Relaxed point defects in Ti2In2N (R-3m)

Each is one defect in a periodic cell, named by the atoms that it adds and removes. Nearby atoms may have rearranged, and its site needn't be the most stable one. Unless it was free, the lattice is the bulk crystal's, which may come from another functional.

One interstitial N atom (In26N14Ti26), relaxed in r2SCAN with the lattice free:
66
Lattice="10.8935 2.6954 0 -7.781 8.0863 0 24.8994 -7.1878 9.8945" pbc="T T T"
N -1.554 2.723 0
N 7.781 2.702 0.005
N 10.903 2.69 0.005
N -3.111 5.389 0.007
N -0.015 5.403 0.043
N 6.247 5.395 0.043
N -4.672 8.063 0.043
N -1.581 8.07 0
N 1.551 8.078 0.005
N 4.695 8.068 0
N 1.543 2.689 0.1
N 4.681 2.683 0.1
N 3.118 5.403 0.1
Ti 4.661 0.866 1.146
Ti 7.753 0.881 1.08
Ti -0.02 3.614 1.146
Ti 9.34 3.625 1.08
Ti -1.58 6.295 1.14
Ti 4.7 6.295 1.146
Ti 7.802 6.305 1.14
Ti 3.142 8.965 1.08
Ti 6.232 8.957 1.14
Ti 1.554 0.872 1.151
Ti 3.114 3.592 1.229
Ti 6.249 3.601 1.151
Ti 1.538 6.302 1.151
In 9.339 1.795 3.174
In 7.772 -0.896 3.513
In 10.899 -0.896 3.51
In 14.008 -0.9 3.535
In 6.228 1.789 3.51
In 12.452 1.783 3.513
In 15.564 1.794 3.535
In 7.792 4.497 3.513
In 10.889 4.491 3.51
In 9.337 7.186 3.535
In 4.69 4.492 3.552
In 13.998 4.472 3.552
In 12.44 7.202 3.552
In 9.339 1.795 5.819
In 15.572 -3.589 6.421
In 18.666 -3.573 6.414
In 14.032 -0.918 6.426
In 17.122 -0.87 6.426
In 20.229 -0.905 6.406
In 23.342 -0.896 6.406
In 12.453 1.784 6.421
In 15.536 1.782 6.426
In 18.665 1.798 6.421
In 21.813 1.792 6.414
In 14.012 4.49 6.406
In 17.105 4.47 6.414
N 28.013 -3.596 7.885
Ti 21.767 -5.38 8.803
Ti 24.896 -5.393 8.819
Ti 29.483 -2.754 8.844
Ti 20.241 -2.726 8.796
Ti 23.365 -2.676 8.796
Ti 26.549 -2.744 8.844
Ti 18.698 0.01 8.803
Ti 21.759 0.004 8.796
Ti 24.901 -0.027 8.803
Ti 28.015 0.002 8.819
Ti 23.347 2.689 8.819
Ti 26.457 2.693 8.806
Ti 20.226 2.796 8.844
